Relaxed structures from a DFT study of these cases:
- a (111) superlattice of perovskite SrTiO3 and CaHfO3; 3 and 1 cation planes in turn, stress-free
- perovskite CaHfO3; stress-free

They can include metastable forms, forms that only their symmetry keeps from distorting, and reference structures, such as a clean host or a free molecule. Many lattices were held, and may come from another functional. Learned potentials proposed many of the starting structures, and made any amorphous part.

A crystal, started in the perovskite structure (CaHfSr3Ti3O12), loosely relaxed in PBEsol with the lattice free:
{"group": "Pc", "cell": {"a": 9.616, "b": 5.55, "c": 9.557, "beta": 109.23}, "sites": [["Ca", "2a", 0.2734, 0.2118, 0.2582], ["Hf", "2a", 0.128, 0.2555, 0.8748], ["O", "2a", 0.0357, 0.2582, 0.0425], ["O", "2a", 0.2247, 0.2282, 0.7113], ["O", "2a", 0.2563, 0.4514, 0.4603], ["O", "2a", 0.2857, 0.0256, 0.9955], ["O", "2a", 0.472, 0.4767, 0.2449], ["O", "2a", 0.4964, 0.0187, 0.7671], ["O", "2a", 0.5249, 0.2542, 0.5176], ["O", "2a", 0.7246, 0.246, 0.2254], ["O", "2a", 0.752, 0.4841, 0.9749], ["O", "2a", 0.7676, 0.0113, 0.4915], ["O", "2a", 0.964, 0.4828, 0.7505], ["O", "2a", 0.9855, 0.0195, 0.2699], ["Sr", "2a", 0.5074, 0.2668, 0.9971], ["Sr", "2a", 0.7439, 0.236, 0.7459], ["Sr", "2a", 0.9916, 0.2611, 0.4955], ["Ti", "2a", 0.3765, 0.2514, 0.6211], ["Ti", "2a", 0.6276, 0.2479, 0.373], ["Ti", "2a", 0.8777, 0.2509, 0.1265]]}

A crystal, started in the perovskite structure (CaHfSr3Ti3O12), relaxed in PBEsol with the lattice free:
{"group": "R3", "cell": {"a": 5.542, "c": 27.307}, "sites": [["Ca", "3a", 0, 0, 0.2377], ["Hf", "3a", 0, 0, 0.6244], ["O", "9b", 0.0005, 0.5395, 0.7535], ["O", "9b", 0.0031, 0.4539, 0.0054], ["O", "9b", 0.0956, 0.7499, 0.5844], ["O", "9b", 0.1243, 0.3345, 0.8358], ["Sr", "3a", 0, 0, 0.0001], ["Sr", "3a", 0, 0, 0.4972], ["Sr", "3a", 0, 0, 0.7518], ["Ti", "3a", 0, 0, 0.1231], ["Ti", "3a", 0, 0, 0.3744], ["Ti", "3a", 0, 0, 0.8742]]}

A crystal, started in the perovskite structure (2 Ca, 2 Hf, 24 O, 6 Sr and 6 Ti atoms), relaxed in r2SCAN+rVV10 with the lattice free:
40
Lattice="3.9253 -3.9253 0 3.9443 3.9442 7.8691 -3.9251 -3.9251 7.8499" pbc="T T T"
Sr 3.92 -3.923 0.003
O 2.186 -3.844 1.842
Ti 1.941 -1.977 1.949
O 1.854 0.047 2.149
O 0.074 -2.082 2.196
Sr -0.006 -3.923 3.928
Sr 3.882 -0.036 3.89
O 1.834 -5.655 4.008
Sr 3.945 -3.899 3.953
O 2.141 -2.066 3.973
O -1.739 -3.844 5.767
O 0.04 -1.779 5.785
O 2.153 0.029 5.764
Ti 1.941 -5.902 5.874
Ti 1.93 -1.989 5.863
Ti 5.872 -1.971 5.88
O 0.074 -6.007 6.121
O 1.854 -3.879 6.074
O 3.948 -2.086 6.087
O 5.628 -0.031 6.217
Ca 3.753 -0.166 7.686
Sr 3.882 -3.961 7.815
O 2.283 1.709 7.82
O -2.091 -5.655 7.933
Sr 0.02 -3.899 7.878
O -1.784 -2.066 7.898
O 1.831 -1.765 7.881
O 3.887 -1.636 9.56
O 0.04 -5.704 9.71
O 2.153 -3.896 9.689
Ti 1.93 -5.914 9.788
Ti 1.947 -1.971 9.805
Hf 5.879 -1.964 9.813
O 0.022 -2.086 10.012
O 1.703 -0.031 10.142
Ca 3.753 -4.091 11.611
O 2.283 -2.216 11.745
O 1.831 -5.69 11.806
O -0.038 -1.636 13.485
Hf 1.954 -1.964 13.738

A crystal, started in the perovskite structure (CaHfSr3Ti3O12), relaxed in LDA with the lattice free:
{"group": "R3", "cell": {"a": 5.494, "c": 27.022}, "sites": [["Ca", "3a", 0, 0, 0.2378], ["Hf", "3a", 0, 0, 0.6244], ["O", "9b", 0.0027, 0.4521, 0.0053], ["O", "9b", 0.0934, 0.747, 0.5842], ["O", "9b", 0.1234, 0.3351, 0.8357], ["O", "9b", 0.1261, 0.7927, 0.0867], ["Sr", "3a", 0, 0, 0.0005], ["Sr", "3a", 0, 0, 0.4973], ["Sr", "3a", 0, 0, 0.7517], ["Ti", "3a", 0, 0, 0.1235], ["Ti", "3a", 0, 0, 0.3747], ["Ti", "3a", 0, 0, 0.8744]]}
